Relaxed point defects in AgGeCuZnTe4 (I-4)

Each is one defect in a periodic cell, named by the atoms that it adds and removes. Nearby atoms may have rearranged, and its site needn't be the most stable one. Unless it was free, the lattice is the bulk crystal's, which may come from another functional.

Cu in place of one Zn atom (Ag12Cu13Ge12Te48Zn11, charge -1), relaxed in r2SCAN+rVV10:
96
Lattice="-9.2576 -9.2576 -5.9431 9.2576 -9.2576 -5.9431 6.1717 -6.1717 11.8861" pbc="T T T"
Te 1.565 -16.876 -10.313
Cu 0.001 -15.428 -8.894
Te -1.442 -16.995 -7.482
Te 1.446 -13.858 -7.483
Ge 0.046 -18.489 -5.909
Ag 3.063 -15.467 -5.915
Ag -3.063 -15.391 -5.912
Ge -0.044 -12.362 -5.915
Ge -6.171 -12.34 -5.95
Ge 6.165 -12.348 -5.937
Ag -9.254 -9.258 -5.939
Ag 3.082 -9.264 -5.933
Te 4.656 -19.959 -4.376
Te 4.634 -13.788 -4.374
Te -4.649 -10.898 -4.383
Te 1.513 -10.905 -4.382
Te 7.691 -10.895 -4.375
Te -1.518 -7.621 -4.376
Te 4.657 -7.624 -4.374
Te 1.474 -17.021 -4.312
Te -1.467 -13.836 -4.316
Cu 3.078 -18.495 -2.996
Cu -0.001 -15.432 -2.965
Zn 6.156 -15.431 -2.973
Cu -3.07 -12.361 -3.006
Cu 9.261 -12.344 -2.971
Zn -6.168 -9.266 -2.971
Zn -0.001 -9.275 -2.976
Zn 6.19 -9.246 -2.954
Cu -3.088 -6.172 -2.97
Cu 3.087 -6.169 -2.974
Cu 3.066 -12.355 -2.943
Te 1.643 -20.067 -1.569
Te -1.596 -16.905 -1.627
Te 4.526 -16.939 -1.557
Te 1.591 -13.956 -1.628
Te -4.522 -13.911 -1.562
Te 7.804 -13.912 -1.573
Te -1.636 -10.795 -1.569
Te 4.535 -10.773 -1.57
Te 10.711 -10.779 -1.562
Te -4.537 -7.738 -1.563
Te 1.631 -7.741 -1.575
Te -1.635 -4.606 -1.564
Te 4.542 -4.606 -1.567
Ge 3.086 -21.592 0.003
Ag 6.161 -18.512 -0.002
Ge 3.063 -15.38 -0.025
Ge 9.259 -15.428 -0.003
Ag 0.033 -12.367 -0.023
Ag -6.161 -12.349 0.001
Ag 6.174 -12.337 0.004
Ge -3.078 -9.263 -0.006
Ge 3.09 -9.25 0.003
Ag 0.004 -6.175 0
Te 1.57 -16.873 1.541
Te -1.571 -13.988 1.542
Te 4.606 -20.153 1.578
Te 7.736 -16.878 1.564
Te 4.608 -13.976 1.567
Te 10.774 -13.979 1.568
Te 1.565 -10.708 1.561
Te 7.743 -10.697 1.559
Te -1.568 -7.805 1.565
Te 4.62 -7.811 1.568
Te 1.573 -4.537 1.564
Zn 3.078 -18.497 2.967
Zn 9.241 -18.525 2.977
Cu 0.001 -15.428 2.951
Cu 6.176 -15.424 2.971
Cu 12.339 -15.43 2.976
Zn -3.082 -12.358 2.956
Zn 3.09 -12.345 2.97
Zn 9.258 -12.325 2.972
Cu 0 -9.257 2.968
Cu 6.187 -9.247 2.995
Zn 3.107 -6.166 2.976
Te -1.45 -16.993 4.367
Te 4.723 -16.989 4.371
Te 10.888 -17.002 4.375
Te 1.444 -13.864 4.372
Te 7.629 -13.858 4.379
Te 13.794 -13.862 4.38
Te -1.456 -10.826 4.372
Te 4.719 -10.82 4.375
Te 1.457 -7.69 4.372
Ag 3.085 -15.425 5.938
Ge -0.003 -12.343 5.943
Ge 6.17 -12.339 5.941
Ag 3.087 -9.259 5.949
Ag 9.227 -9.235 5.913
Ge 6.193 -6.212 5.912
Te 1.515 -10.894 7.511
Te 7.695 -10.891 7.502
Te 4.65 -7.618 7.512
Zn 6.168 -9.259 8.908
